Relaxed structures from a DFT study of an adlayer of CN on Si-terminated hexagonal MoSi2(10-11)

They can include metastable forms and reference structures, such as a clean host or a free molecule. Learned potentials proposed many of the starting structures, and made any amorphous part.

A slab (C16Mo18N16Si42), relaxed in rev-vdW-DF2 with the first 27 atoms held:
92
Lattice="10.3614 0 0 -1.1248 10.3002 0 0 0 25" pbc="T T F"
Si 4.466 0.665 6
Si 9.451 2.389 6.018
Si 7.545 4.098 6
Si 2.169 5.822 6.018
Si 0.262 7.532 6
Si 5.248 9.255 6.018
Si 1.502 1.751 6.596
Si 4.58 5.184 6.596
Si 7.659 8.617 6.596
Si 7.383 1.099 7.139
Mo 5.476 2.832 7.148
Si 0.1 4.532 7.139
Mo 8.555 6.265 7.148
Si 3.179 7.965 7.139
Mo 1.273 9.699 7.148
Mo 9.818 0.487 7.717
Mo 2.536 3.92 7.717
Mo 5.614 7.354 7.717
Si 3.408 1.566 8.296
Mo 8.417 3.292 8.287
Si 6.487 4.999 8.296
Mo 1.134 6.726 8.287
Si -0.796 8.433 8.296
Mo 4.213 10.159 8.287
Si 0.491 2.657 8.839
Si 3.57 6.09 8.839
Si 6.649 9.524 8.839
Si 1.399 0.355 9.313
Si 4.498 3.773 9.297
Si 7.555 7.226 9.279
Si 6.4 2.094 9.448
Si 9.445 5.495 9.42
Si 2.18 9.015 9.388
Si 1.458 4.872 10.034
Si 8.734 1.465 10.083
Si 4.53 8.321 10.059
Mo 2.372 2.517 10.489
Mo 5.454 5.978 10.488
Mo 8.523 9.384 10.463
Si 0.084 7.701 10.573
Si 7.376 4.245 10.722
Si 4.289 0.812 10.766
Mo 6.722 0.105 11.097
Mo 2.493 7.065 11.148
Mo 9.828 3.629 11.175
Si 3.431 4.633 11.557
Mo 8.361 6.567 11.58
Si 6.479 8.121 11.627
Mo 1.084 9.904 11.583
Si 0.333 1.174 11.681
Mo 5.314 3.116 11.65
Si 0.197 5.824 12.344
Si 3.369 9.263 12.585
C 2.378 5.902 12.734
N 8.726 2.371 12.779
C 5.403 9.115 12.932
C 9.52 1.374 13.142
Si 6.971 1.992 13.181
N 2.518 4.71 13.234
C 7.794 5.635 13.243
N 7.204 0.052 13.312
C 4.398 2.455 13.259
Si 1.131 3.444 13.268
C 0.072 8.774 13.334
N 1.253 8.65 13.514
Si 2.17 1.278 13.56
Si 8.704 8.165 13.616
Si 5.451 4.955 13.694
N 3.645 2.081 14.104
N 7.173 5.135 14.137
Si 4.93 7.416 14.087
Si 7.684 10.219 14.107
C 0.329 5.95 14.171
C 3.463 9.941 14.341
C 0.314 3.292 14.915
C 6.857 2.384 14.974
C 3.346 7.353 15.027
C 1.577 0.55 15.141
C 4.595 4.572 15.278
N 0.434 5.846 15.33
C 8.831 7.676 15.384
N 3.746 10.293 15.418
C 5.872 7.7 15.632
N 8.618 0.163 15.775
N 2.518 7.339 15.848
N -0.24 2.986 15.896
N 1.288 0.04 16.148
N 6.746 2.757 16.072
N 3.938 4.392 16.223
N 8.964 7.585 16.538
N 6.117 7.767 16.769
C 8.575 0.287 16.961

A slab (C16Mo18N16Si42), relaxed in rev-vdW-DF2 with the first 27 atoms held:
92
Lattice="10.3614 0 0 -1.1248 10.3002 0 0 0 25" pbc="T T F"
Si 4.466 0.665 6
Si 9.451 2.389 6.018
Si 7.545 4.098 6
Si 2.169 5.822 6.018
Si 0.262 7.532 6
Si 5.248 9.255 6.018
Si 1.502 1.751 6.596
Si 4.58 5.184 6.596
Si 7.659 8.617 6.596
Si 7.383 1.099 7.139
Mo 5.476 2.832 7.148
Si 0.1 4.532 7.139
Mo 8.555 6.265 7.148
Si 3.179 7.965 7.139
Mo 1.273 9.699 7.148
Mo 9.818 0.487 7.717
Mo 2.536 3.92 7.717
Mo 5.614 7.354 7.717
Si 3.408 1.566 8.296
Mo 8.417 3.292 8.287
Si 6.487 4.999 8.296
Mo 1.134 6.726 8.287
Si -0.796 8.433 8.296
Mo 4.213 10.159 8.287
Si 0.491 2.657 8.839
Si 3.57 6.09 8.839
Si 6.649 9.524 8.839
Si 1.401 0.342 9.335
Si 4.462 3.787 9.34
Si 7.549 7.223 9.322
Si 6.383 2.174 9.427
Si 2.145 8.946 9.418
Si 9.439 5.53 9.47
Si 4.562 8.338 10.023
Si 8.764 1.491 10.06
Si 1.429 4.919 10.077
Mo 2.289 2.528 10.547
Mo 5.449 6.001 10.468
Mo 8.517 9.393 10.468
Si 4.237 0.841 10.655
Si 0.104 7.66 10.75
Si 7.279 4.233 10.79
Mo 6.735 0.204 10.932
Mo 9.719 3.642 11.15
Mo 2.603 7.049 11.169
Si 3.43 4.673 11.644
Mo 1.1 9.805 11.617
Si 0.363 1.15 11.665
Mo 5.218 3.014 11.687
Mo 8.28 6.612 11.684
Si 6.378 8.22 11.701
Si 3.522 9.182 12.218
C 1.553 5.9 12.637
Si 1.3 3.352 12.725
N 8.764 2.419 12.764
C 5.282 9.504 12.769
Si -0.275 5.546 12.937
C 9.53 1.395 13.111
N 2.281 4.806 13.052
C 4.439 1.865 13.221
Si 7.003 2.13 13.174
N 7.155 0.255 13.274
C 7.345 5.774 13.253
C 0.196 9.027 13.382
Si 8.86 8.204 13.631
Si 3.877 6.762 13.701
Si 5.041 4.62 13.771
N 1.173 9.651 13.859
N 4.029 1.183 14.094
N 6.668 5.255 14.085
Si 7.655 10.227 14.07
C 1.321 2.375 14.322
C -0.373 4.811 14.638
C 5.192 7.726 14.628
C 6.968 2.533 14.98
C 2.578 6.928 15.005
N 1.853 1.734 15.144
N 6.103 8.273 15.108
Si 2.883 0.249 15.327
C 8.823 7.5 15.333
C 4.306 4.031 15.353
N -0.338 4.098 15.562
N 8.831 0.322 15.728
N 1.708 7.075 15.766
N 6.873 2.873 16.09
N 3.661 3.701 16.265
C 3.297 10.197 16.267
N 8.712 6.989 16.374
C 0.626 9.831 16.608
N 4.287 10.005 16.849
C 8.897 0.561 16.895
N -0.018 9.458 17.503
